Relaxed surfaces of Y8AsAlSi2O20 (P1)

Miller indices refer to the conventional cell with roughly a = 8.1 Å, b = 8.1 Å, c = 10.4 Å, alpha = 118.8°, beta = 118.8°, gamma = 49.8°. A slab's termination, or an adsorbate's site, needn't be the most stable one. Unless it was free, the lattice is the bulk crystal's, which may come from another functional.

A (11-1) slab (2 Al, 2 As, 40 O, 4 Si and 16 Y atoms), relaxed in r2SCAN with the first 30 atoms held:
64
Lattice="6.7844 0 0 3.3374 9.0264 0 0 0 29.9342" pbc="T T F"
O 5.968 5.444 12.21
Y 8.262 6.104 12.49
O 1.311 3.422 12.604
Y 5.811 3.234 12.722
Si 0.481 0.045 12.782
O 3.278 7.54 12.913
O 3.717 2.36 12.983
O 6.174 1.079 13.408
Y 4.075 0.166 13.538
O 3.196 4.905 13.513
Si 2.613 3.384 13.619
O 1.807 0 13.761
Y 4.946 6.434 13.957
O 7.243 6.957 14.186
O 5.622 4.297 14.816
O 2.196 2.917 15.119
O 3.908 0.277 15.784
Y 1.614 0.733 15.996
O 5.205 7.236 16.104
As 5.965 3.855 16.384
Y 7.465 7.112 16.36
O 6.624 2.319 16.545
O 2.638 6.015 16.504
O 9.96 8.757 17.002
O 7.012 4.932 17.129
Y 2.339 3.949 17.155
Al 3.807 7.123 17.188
O 4.604 3.734 17.384
Y 4.911 1.056 17.589
O 2.57 1.691 17.744
O 2.877 6.535 7.871
O 7.139 1.498 8.672
O 3.847 4.107 8.854
Y 5.001 2.01 8.967
As 2.716 5.392 9.053
O 8.382 8.852 9.072
Y 3.68 8.401 9.227
O 5.753 7.476 9.426
O 7.981 4.767 9.534
O 3.178 1.302 9.977
Y 5.601 5.42 10.115
Al 6.964 8.597 10.062
Y 1.387 2.441 10.311
O 3.343 6.142 10.47
O 5.921 3.163 10.558
O 0.767 0.448 11.236
O 7.48 8.017 11.627
O 7.341 8.142 18.402
O 3.931 6.657 18.864
O 6.697 1.334 19.261
O 2.347 3.984 19.395
Y 2.121 1.735 19.787
Y 4.563 4.701 19.88
O 6.362 6.037 19.859
Si 6.825 7.611 19.855
O 4.392 2.165 20.17
O 5.667 8.608 20.422
Si 5.965 1.913 20.633
Y 3.485 7.855 20.708
O 8.118 7.438 20.83
O 6.56 3.439 20.915
Y 8.104 5.139 20.902
O 3.42 5.7 21.394
O 6.429 0.813 21.703

A (11-2) slab (3 Al, 3 As, 60 O, 6 Si and 24 Y atoms), relaxed in r2SCAN with the first 42 atoms held:
96
Lattice="6.7844 0 0 0.0021 12.6712 0 0 0 30.1373" pbc="T T F"
Y 4.927 2.58 11.859
O 6.645 1.013 12.024
O 3.29 7.442 11.975
O 5.648 11.136 12.224
O 4.309 4.683 12.278
O 0.874 6.082 12.787
O 2.289 12.446 12.754
O 6.727 3.525 13.018
O 3.291 9.836 13.062
Y 1.578 8.204 13.208
Y 1.611 2.022 13.255
O 3.908 2.325 13.739
O 6.021 8.64 13.696
Si 0.483 4.862 13.777
As 2.631 11.194 13.798
Y 4.077 4.534 14.469
Y 5.791 10.836 14.487
O 1.809 4.272 14.559
O 1.271 10.528 14.554
O 6.176 5.361 14.878
O 3.679 11.661 15.021
O 6.087 0.237 15.119
O 3.719 6.657 15.252
O 1.87 1.47 15.479
Y 5.813 7.526 15.531
O 1.313 7.749 15.54
Y 4.13 1.223 15.62
Al 0.471 0.763 16.309
O 3.911 3.356 16.384
Si 2.615 7.142 16.355
O 5.97 9.638 16.358
Y 1.616 3.612 16.817
Y 1.479 10.024 16.963
O 6.625 2.216 17.08
O 3.198 8.457 17.128
O 2.199 5.909 17.328
O 0.862 12.127 17.383
O 4.21 0.855 17.892
O 5.624 7.219 17.859
O 3.28 10.969 18.123
O 6.626 4.61 18.167
Y 4.913 2.977 18.313
O 6.147 2.497 7.447
O 5.09 5.15 7.651
O 3.682 8.872 7.711
O 4.759 11.431 7.803
Y 4.863 0.804 8.317
As 5.831 3.854 8.387
Y 5.056 7.317 8.377
O 2.829 1.303 8.605
O 0.361 7.697 8.599
Si 4.071 10.184 8.57
O 0.423 4.337 9.253
Y 2.483 3.365 9.429
Y 0.711 9.694 9.4
O 2.768 10.706 9.447
O 4.769 3.158 9.553
O 5.215 9.542 9.604
O 2.762 5.49 9.989
O 0.317 11.921 10.094
Y 2.396 0.091 10.415
Y 0.794 6.465 10.443
O 4.703 0.335 10.514
O 5.333 6.691 10.457
O 2.555 2.237 11.207
Al 3.904 5.981 11.241
O 0.638 8.613 11.224
Si 6.044 12.372 11.273
Y 5.043 8.842 11.794
Y 4.977 9.451 18.439
O 2.514 3.358 18.775
As 6 5.985 18.928
O 0.558 9.758 18.866
Si 3.797 12.308 18.87
O 4.631 5.26 19.622
Y 2.348 5.602 19.638
O 5.134 11.671 19.593
Y 0.607 12.015 19.668
O 2.707 0.136 19.964
O 0.283 6.475 20.117
O 2.733 7.614 20.293
O 4.609 2.456 20.47
O 5.358 8.835 20.524
O 0.259 1.41 20.633
Y 2.342 2.32 20.649
Y 0.878 8.847 20.809
O 2.631 4.331 21.414
Al 3.997 8.11 21.446
O 0.279 10.819 21.463
Si 5.711 1.805 21.556
Y 4.912 11.046 21.772
Y 4.675 4.729 21.963
O 3.284 9.609 22.04
O 5.03 0.501 22.207
O 4.611 6.754 22.338
O 6.024 3.08 22.498

A (010) slab (2 Al, 2 As, 40 O, 4 Si and 16 Y atoms), relaxed in r2SCAN with the first 24 atoms held:
64
Lattice="8.0311 0 0 3.0322 9.1741 0 0 0 26.1953" pbc="T T F"
O 3.602 4.873 10.806
Y 5.491 3.859 11.33
O 5.732 8.222 11.368
Si 8.613 2.328 11.451
Y 9.719 5.678 11.683
Y 9.684 9.046 11.752
O 4.706 1.368 12.028
O 8.326 7.323 12.159
O 8.686 3.726 12.294
O 0.46 1.09 12.509
Al 6.631 7.274 12.532
O 5.914 5.667 12.589
As 4.357 1.876 13.606
O 5.047 3.406 13.615
O 10.554 8.023 13.67
O 2.281 5.372 13.877
O 2.737 1.847 13.99
O 6.225 7.822 14.168
Y 4.344 9.136 14.406
Y 9.167 3.494 14.515
O 5.266 0.909 14.631
Si 2.359 6.773 14.703
Y 5.576 5.459 14.828
O 7.362 4.285 15.391
As 1.431 0.438 7.454
O 2.063 1.981 7.57
O 7.761 0.26 7.687
O 7.751 6.485 7.839
O 7.495 3.719 7.97
O 3.273 6.008 8.264
Y 6.442 1.968 8.633
Y 9.578 7.366 8.581
Si 7.55 5.147 8.716
O 5.213 8.664 8.656
Y 2.757 3.953 8.925
O 4.536 2.67 9.333
O 5.59 0.041 9.555
O 8.963 5.188 9.631
O 6.276 5.249 9.745
Y 4.602 6.761 9.93
Y 3.515 0.693 10.164
O 1.828 2.231 10.408
O 2.607 7.509 10.573
O 7.149 2.256 10.68
O 3.798 6.879 15.518
O 8.392 1.623 15.578
O 9.137 6.894 15.72
Y 7.414 8.387 16.018
O 4.682 3.871 16.337
Y 6.388 2.397 16.384
O 1.998 4.006 16.504
O 5.387 9.099 16.562
O 6.425 6.475 16.802
O 5.739 0.482 17.335
Y 8.28 5.301 17.33
Si 3.418 3.975 17.377
Y 1.355 1.63 17.626
Y 4.522 7.204 17.593
O 7.742 3.144 17.933
O 3.208 2.621 18.233
O 3.535 5.372 18.177
Al 9.628 8.521 18.279
O 3.276 8.864 18.444
O 8.792 7.076 18.547

A (10-1) slab (2 Al, 2 As, 40 O, 4 Si and 16 Y atoms), relaxed in r2SCAN with the first 24 atoms held:
64
Lattice="8.079 0 0 0.1195 9.6614 0 0 0 26.2997" pbc="T T F"
O 4.566 9.51 11.06
Y 5.278 1.901 11.337
Y 1.197 6.919 11.369
O 7.066 0.719 11.546
Si 6.273 4.836 11.938
O 2.053 2.491 12.072
O 7.864 5.104 12.137
Y 6.145 8.366 12.094
O 5.419 6.197 12.235
Y 0.793 0.63 12.782
O 5.663 3.63 12.854
O 0.109 8.177 13.028
O 2.17 6.352 13.272
O 4.631 1.211 13.478
Y 1.348 4.171 13.523
O 0.279 2.36 14.123
Y 4.139 6.143 14.126
O 4.972 8.275 14.062
O 2.552 9.383 14.12
Si 4.133 9.641 14.35
O 3.228 4.146 14.719
Y 1.145 7.794 14.938
Y 5.04 2.834 14.993
O 5.889 5.061 15.273
O 4.867 3.917 7.773
Y 4.387 1.791 8.01
O 7.629 8.461 7.953
O 3.053 0.257 8.53
O 5.842 6.403 8.54
Y 6.91 4.085 8.589
O 0.212 5.825 8.743
Si 7.288 7.116 8.773
O 6.257 1.771 9.004
Y 4.096 5.472 9.342
Y 7.944 0.303 9.463
O 0.764 2.67 9.522
O 3.575 2.723 9.873
O 3.073 7.25 10.024
Al 3.21 9.015 10.028
O 7.373 7.732 10.333
O 5.859 4.299 10.447
As 2.054 3.129 10.502
O 2.254 4.785 10.722
O 1.647 9.354 10.859
O 0.551 5.038 15.533
O 8.176 9.66 15.685
Al 0.215 1.74 15.782
O 4.346 0.528 15.86
O 2.935 6.736 15.934
As 7.161 5.522 16.293
O 7.41 7.189 16.299
O 6.688 2.187 16.397
Y 2.429 4.441 16.829
O 1.49 2.276 16.906
Y 6.269 9.166 16.888
O 4.153 3.115 17.216
Si 3.34 7.258 17.488
O 4.906 7.645 17.471
Y 3.149 0.934 17.635
O 2.458 8.617 17.72
O 7.09 4.798 17.797
Y 5.945 2.874 18.229
O 2.925 5.925 18.315
O 5.259 0.862 18.489
